Relaxed structures from a DFT study of H2Se adsorbed on TiN(111), with a full layer of NH in the places of the next N

They can include metastable forms and reference structures, such as a clean host or a free molecule. Learned potentials proposed many of the starting structures, and made any amorphous part.

A slab (H14N48O12SeTi48), relaxed in r2SCAN+rVV10 with the first 48 atoms held:
123
Lattice="10.3475 0 0 -5.1737 8.9612 0 0 0 27" pbc="T T F"
O 1.725 0 5
O 6.898 0 5
O -0.862 1.494 5
O 4.311 1.494 5
O 1.725 2.987 5
O 6.898 2.987 5
O -0.862 4.481 5
O 4.311 4.481 5
O -3.449 5.974 5
O 1.725 5.974 5
O -0.862 7.468 5
O 4.311 7.468 5
Ti 3.449 0 5.95
Ti 8.623 0 5.95
Ti 0.862 1.494 5.95
Ti 6.036 1.494 5.95
Ti -1.725 2.987 5.95
Ti 3.449 2.987 5.95
Ti 0.862 4.481 5.95
Ti 6.036 4.481 5.95
Ti -1.725 5.974 5.95
Ti 3.449 5.974 5.95
Ti -4.311 7.468 5.95
Ti 0.862 7.468 5.95
N 0 0 7.17
N 5.174 0 7.17
N 2.587 1.494 7.17
N 7.761 1.494 7.17
N 0 2.987 7.17
N 5.174 2.987 7.17
N -2.587 4.481 7.17
N 2.587 4.481 7.17
N 0 5.974 7.17
N 5.174 5.974 7.17
N -2.587 7.468 7.17
N 2.587 7.468 7.17
Ti 1.725 0 8.389
Ti 6.898 0 8.389
Ti -0.862 1.494 8.389
Ti 4.311 1.494 8.389
Ti 1.725 2.987 8.389
Ti 6.898 2.987 8.389
Ti -0.862 4.481 8.389
Ti 4.311 4.481 8.389
Ti -3.449 5.974 8.389
Ti 1.725 5.974 8.389
Ti -0.862 7.468 8.389
Ti 4.311 7.468 8.389
N 3.448 0 9.612
N 8.624 0 9.611
N 0.863 1.493 9.612
N 6.035 1.493 9.61
N -1.724 2.987 9.61
N 3.449 2.986 9.611
N 0.862 4.48 9.61
N 6.036 4.481 9.61
N -1.725 5.975 9.611
N 3.45 5.975 9.61
N -4.311 7.469 9.612
N 0.862 7.468 9.61
Ti 0.004 0 10.841
Ti 5.177 0.001 10.834
Ti 2.586 1.492 10.841
Ti 7.76 1.495 10.832
Ti -0.001 2.991 10.836
Ti 5.176 2.989 10.832
Ti -2.586 4.48 10.832
Ti 2.588 4.483 10.833
Ti 0.001 5.975 10.832
Ti 5.173 5.972 10.835
Ti -2.587 7.47 10.84
Ti 2.586 7.468 10.832
N 6.897 0 12.05
N -0.862 4.48 12.05
N 4.313 4.483 12.05
N 4.312 7.466 12.05
N 1.725 0 12.064
N -0.861 1.495 12.051
N 4.313 1.492 12.05
N 1.723 2.987 12.051
N 6.898 2.988 12.051
N 1.725 5.975 12.051
N 6.896 5.974 12.05
N -0.861 7.47 12.051
Ti 3.449 0.004 13.296
Ti 8.615 0.005 13.271
Ti 0.865 1.496 13.301
Ti 6.032 1.499 13.285
Ti -1.723 2.987 13.284
Ti 3.455 3 13.271
Ti 0.868 4.482 13.284
Ti 6.041 4.487 13.286
Ti -1.717 5.968 13.268
Ti 3.453 5.984 13.286
Ti -4.307 7.474 13.296
Ti 0.86 7.47 13.286
N 5.172 0.001 14.361
N 10.338 0.001 14.353
N 2.592 1.504 14.352
N 7.759 1.493 14.353
N 0 2.988 14.361
N 5.172 2.99 14.354
N -2.584 4.483 14.354
N 2.589 4.483 14.353
N -0.002 5.974 14.354
N 5.175 5.977 14.361
N -2.585 7.465 14.362
N 2.587 7.471 14.354
H 7.752 1.477 15.368
H 2.672 1.584 15.36
H -0.012 2.991 15.376
H 5.164 2.983 15.369
H 2.59 4.471 15.368
H 7.76 4.461 15.369
H 0.002 5.956 15.369
H 5.165 5.968 15.375
H -2.502 7.298 15.359
H 2.58 7.466 15.369
H 5.036 8.919 15.358
H -0.003 8.957 15.376
H -3.384 8.843 16.278
Se 1.524 0.323 17.657
H -2.918 8.143 18.211

A slab (H14N48O12SeTi48), relaxed in r2SCAN+rVV10 with the first 48 atoms held:
123
Lattice="10.3475 0 0 -5.1737 8.9612 0 0 0 27" pbc="T T F"
O 1.725 0 5
O 6.898 0 5
O -0.862 1.494 5
O 4.311 1.494 5
O 1.725 2.987 5
O 6.898 2.987 5
O -0.862 4.481 5
O 4.311 4.481 5
O -3.449 5.974 5
O 1.725 5.974 5
O -0.862 7.468 5
O 4.311 7.468 5
Ti 3.449 0 5.95
Ti 8.623 0 5.95
Ti 0.862 1.494 5.95
Ti 6.036 1.494 5.95
Ti -1.725 2.987 5.95
Ti 3.449 2.987 5.95
Ti 0.862 4.481 5.95
Ti 6.036 4.481 5.95
Ti -1.725 5.974 5.95
Ti 3.449 5.974 5.95
Ti -4.311 7.468 5.95
Ti 0.862 7.468 5.95
N 0 0 7.17
N 5.174 0 7.17
N 2.587 1.494 7.17
N 7.761 1.494 7.17
N 0 2.987 7.17
N 5.174 2.987 7.17
N -2.587 4.481 7.17
N 2.587 4.481 7.17
N 0 5.974 7.17
N 5.174 5.974 7.17
N -2.587 7.468 7.17
N 2.587 7.468 7.17
Ti 1.725 0 8.389
Ti 6.898 0 8.389
Ti -0.862 1.494 8.389
Ti 4.311 1.494 8.389
Ti 1.725 2.987 8.389
Ti 6.898 2.987 8.389
Ti -0.862 4.481 8.389
Ti 4.311 4.481 8.389
Ti -3.449 5.974 8.389
Ti 1.725 5.974 8.389
Ti -0.862 7.468 8.389
Ti 4.311 7.468 8.389
N 3.449 0.001 9.611
N 8.624 0.001 9.61
N 0.863 1.494 9.612
N 6.036 1.494 9.61
N -1.724 2.987 9.611
N 3.448 2.987 9.612
N 0.863 4.48 9.612
N 6.036 4.48 9.61
N -1.724 5.974 9.61
N 3.449 5.973 9.611
N -4.311 7.468 9.61
N 0.862 7.467 9.61
Ti 5.175 0.001 10.832
Ti 2.586 1.496 10.84
Ti 7.76 1.493 10.832
Ti 0.004 2.987 10.841
Ti 5.177 2.987 10.834
Ti -2.587 4.482 10.832
Ti 2.586 4.479 10.841
Ti -0.001 5.978 10.836
Ti 5.176 5.976 10.832
Ti -2.586 7.467 10.832
Ti 2.588 7.469 10.833
Ti 5.173 8.959 10.835
N -0.861 1.492 12.05
N 6.897 2.987 12.049
N -0.861 7.467 12.049
N 4.313 7.47 12.05
N 1.723 0 12.05
N 6.899 0.001 12.051
N 4.313 1.496 12.05
N 1.725 2.987 12.064
N -0.861 4.482 12.051
N 4.313 4.479 12.05
N -3.449 5.975 12.051
N 1.723 5.974 12.051
Ti 8.627 0.009 13.286
Ti 0.867 1.5 13.298
Ti 6.034 1.496 13.286
Ti 3.448 2.991 13.297
Ti 8.615 2.992 13.271
Ti 0.865 4.484 13.3
Ti 6.032 4.486 13.285
Ti -1.723 5.973 13.285
Ti 3.455 5.988 13.271
Ti -4.306 7.474 13.286
Ti 0.868 7.469 13.284
Ti -1.716 8.954 13.266
N 0.001 0.002 14.361
N 5.172 0 14.354
N 2.589 1.491 14.363
N 7.761 1.497 14.354
N -0.01 2.989 14.352
N 5.172 2.988 14.361
N 2.592 4.492 14.351
N 7.759 4.48 14.354
N 0.001 5.975 14.361
N 5.173 5.977 14.354
N -2.584 7.47 14.354
N 2.589 7.47 14.354
H 2.685 1.312 15.357
H 7.753 1.49 15.369
H -0.137 2.945 15.357
H 5.173 2.982 15.376
H 7.751 4.464 15.368
H 2.673 4.567 15.359
H -0.01 5.977 15.376
H 5.163 5.969 15.369
H -2.587 7.447 15.369
H 2.589 7.457 15.368
H 0.002 8.941 15.369
H 5.165 8.953 15.376
H 1.795 2.829 16.283
Se 1.509 3.348 17.631
H 2.222 2.236 18.263

A slab (H14N48O12SeTi48), relaxed in rev-vdW-DF2 with the first 48 atoms held:
123
Lattice="10.362 0 0 -5.181 8.9737 0 0 0 27.0378" pbc="T T F"
O 1.727 0 5.007
O 6.908 0 5.007
O -0.863 1.496 5.007
O 4.317 1.496 5.007
O 1.727 2.991 5.007
O 6.908 2.991 5.007
O -0.863 4.487 5.007
O 4.317 4.487 5.007
O -3.454 5.982 5.007
O 1.727 5.982 5.007
O -0.863 7.479 5.007
O 4.317 7.479 5.007
Ti 3.454 0 5.958
Ti 8.635 0 5.958
Ti 0.863 1.496 5.958
Ti 6.045 1.496 5.958
Ti -1.727 2.991 5.958
Ti 3.454 2.991 5.958
Ti 0.863 4.487 5.958
Ti 6.045 4.487 5.958
Ti -1.727 5.982 5.958
Ti 3.454 5.982 5.958
Ti -4.317 7.479 5.958
Ti 0.863 7.479 5.958
N 0 0 7.18
N 5.181 0 7.18
N 2.591 1.496 7.18
N 7.772 1.496 7.18
N 0 2.991 7.18
N 5.181 2.991 7.18
N -2.591 4.487 7.18
N 2.591 4.487 7.18
N 0 5.982 7.18
N 5.181 5.982 7.18
N -2.591 7.479 7.18
N 2.591 7.479 7.18
Ti 1.727 0 8.401
Ti 6.908 0 8.401
Ti -0.863 1.496 8.401
Ti 4.317 1.496 8.401
Ti 1.727 2.991 8.401
Ti 6.908 2.991 8.401
Ti -0.863 4.487 8.401
Ti 4.317 4.487 8.401
Ti -3.454 5.982 8.401
Ti 1.727 5.982 8.401
Ti -0.863 7.479 8.401
Ti 4.317 7.479 8.401
N 3.454 0 9.624
N 8.636 0 9.623
N 0.864 1.496 9.623
N 6.045 1.496 9.623
N -1.727 2.992 9.623
N 3.455 2.992 9.623
N 0.863 4.487 9.623
N 6.045 4.488 9.625
N -1.728 5.983 9.625
N 3.455 5.983 9.624
N -4.317 7.478 9.625
N 0.863 7.478 9.623
Ti 5.183 0.002 10.848
Ti 2.591 1.498 10.849
Ti 7.772 1.496 10.848
Ti 0.001 2.993 10.848
Ti 2.59 4.487 10.848
Ti 0.003 5.984 10.85
Ti 2.591 7.48 10.848
Ti 0 0.004 10.852
Ti 5.181 2.991 10.85
Ti -2.59 4.489 10.855
Ti 5.184 5.984 10.856
Ti -2.591 7.478 10.856
N 1.726 0 12.068
N 6.908 0.001 12.067
N -0.863 1.495 12.066
N 4.319 1.498 12.066
N 1.727 2.992 12.067
N 6.907 2.992 12.067
N -0.862 4.489 12.067
N 4.318 4.486 12.066
N -3.454 5.983 12.077
N 1.725 5.983 12.066
N -0.862 7.478 12.066
N 4.319 7.48 12.068
Ti 3.459 0.011 13.289
Ti 0.869 1.497 13.298
Ti 6.049 1.501 13.3
Ti -1.72 2.985 13.286
Ti 3.457 2.999 13.3
Ti 0.862 4.489 13.3
Ti 6.048 4.492 13.31
Ti -1.728 5.985 13.309
Ti 3.447 5.987 13.289
Ti -4.315 7.48 13.314
Ti 0.86 7.482 13.3
Ti 3.455 8.973 13.299
N 0.001 0 14.386
N 5.18 0.002 14.38
N 2.592 1.498 14.38
N 7.774 1.497 14.381
N -0.001 2.991 14.381
N 5.182 2.994 14.386
N -2.588 4.484 14.385
N 2.591 4.49 14.38
N -0.002 5.983 14.386
N 5.173 5.983 14.378
N -2.586 7.486 14.378
N 2.589 7.478 14.38
H 10.344 0.019 15.41
H 2.596 1.492 15.404
H 7.769 1.482 15.405
H 0.001 2.979 15.405
H 5.173 2.985 15.41
H 7.843 4.352 15.398
H 2.585 4.486 15.404
H 5.07 5.949 15.396
H -0.001 5.98 15.41
H -2.52 7.548 15.398
H 2.578 7.464 15.403
H -0.008 8.97 15.404
H 6.937 5.906 16.426
H 5.985 7.503 17.391
Se 6.715 6.297 17.844

A slab (H14N48O12SeTi48), relaxed in vdW-DF2 with the first 48 atoms held:
123
Lattice="10.6041 0 0 -5.3021 9.1834 0 0 0 27.6696" pbc="T T F"
O 1.768 0 5.124
O 7.069 0 5.124
O -0.883 1.531 5.124
O 4.418 1.531 5.124
O 1.768 3.061 5.124
O 7.069 3.061 5.124
O -0.883 4.592 5.124
O 4.418 4.592 5.124
O -3.535 6.122 5.124
O 1.768 6.122 5.124
O -0.883 7.653 5.124
O 4.418 7.653 5.124
Ti 3.534 0 6.098
Ti 8.837 0 6.098
Ti 0.883 1.531 6.098
Ti 6.186 1.531 6.098
Ti -1.768 3.061 6.098
Ti 3.534 3.061 6.098
Ti 0.883 4.592 6.098
Ti 6.186 4.592 6.098
Ti -1.768 6.122 6.098
Ti 3.534 6.122 6.098
Ti -4.418 7.653 6.098
Ti 0.883 7.653 6.098
N 0 0 7.348
N 5.302 0 7.348
N 2.651 1.531 7.348
N 7.953 1.531 7.348
N 0 3.061 7.348
N 5.302 3.061 7.348
N -2.651 4.592 7.348
N 2.651 4.592 7.348
N 0 6.122 7.348
N 5.302 6.122 7.348
N -2.651 7.653 7.348
N 2.651 7.653 7.348
Ti 1.768 0 8.597
Ti 7.069 0 8.597
Ti -0.883 1.531 8.597
Ti 4.418 1.531 8.597
Ti 1.768 3.061 8.597
Ti 7.069 3.061 8.597
Ti -0.883 4.592 8.597
Ti 4.418 4.592 8.597
Ti -3.535 6.122 8.597
Ti 1.768 6.122 8.597
Ti -0.883 7.653 8.597
Ti 4.418 7.653 8.597
N 3.535 0 9.848
N 8.837 0 9.847
N 0.884 1.531 9.848
N 6.186 1.531 9.847
N -1.767 3.062 9.847
N 3.535 3.062 9.847
N 0.884 4.592 9.847
N 6.186 4.593 9.848
N -1.768 6.123 9.848
N 3.535 6.123 9.848
N -4.418 7.653 9.848
N 0.884 7.653 9.847
Ti 0 0.002 11.105
Ti 5.304 0.002 11.101
Ti 2.652 1.533 11.102
Ti 7.954 1.532 11.101
Ti 0 3.063 11.102
Ti 5.302 3.061 11.102
Ti -2.65 4.593 11.105
Ti 2.651 4.592 11.101
Ti 0.002 6.124 11.102
Ti 5.304 6.124 11.106
Ti -2.651 7.653 11.106
Ti 2.651 7.654 11.102
N 1.766 0 12.347
N 7.069 0 12.346
N -0.884 1.531 12.345
N 4.419 1.532 12.345
N 1.767 3.062 12.346
N 7.069 3.061 12.345
N -0.883 4.592 12.346
N 4.418 4.591 12.344
N 1.766 6.122 12.345
N -0.882 7.653 12.345
N 4.419 7.654 12.347
N -3.535 6.123 12.351
Ti 3.538 0.008 13.608
Ti 8.837 0 13.613
Ti 0.889 1.534 13.613
Ti 6.189 1.535 13.615
Ti -1.762 3.058 13.609
Ti 3.538 3.068 13.616
Ti 0.884 4.594 13.615
Ti 6.189 4.596 13.617
Ti -1.767 6.124 13.618
Ti 3.532 6.126 13.608
Ti -4.416 7.655 13.627
Ti 0.882 7.657 13.616
N 0 0.001 14.699
N 5.301 0.001 14.694
N 2.653 1.532 14.693
N 7.954 1.531 14.695
N 0 3.06 14.695
N 5.303 3.063 14.697
N -2.65 4.59 14.696
N 2.651 4.593 14.694
N -0.001 6.123 14.697
N 5.297 6.12 14.691
N -2.647 7.657 14.691
N 2.65 7.652 14.693
H 10.582 0.032 15.718
H 2.654 1.525 15.713
H 7.949 1.524 15.714
H 0 3.057 15.714
H 5.297 3.057 15.716
H 7.975 4.54 15.714
H 2.65 4.592 15.713
H 0.001 6.12 15.716
H 5.248 6.088 15.708
H 2.646 7.643 15.713
H -2.604 7.683 15.709
H -0.007 9.18 15.713
H -3.416 5.976 17.29
H 6.084 7.768 17.394
Se 6.661 6.826 18.388
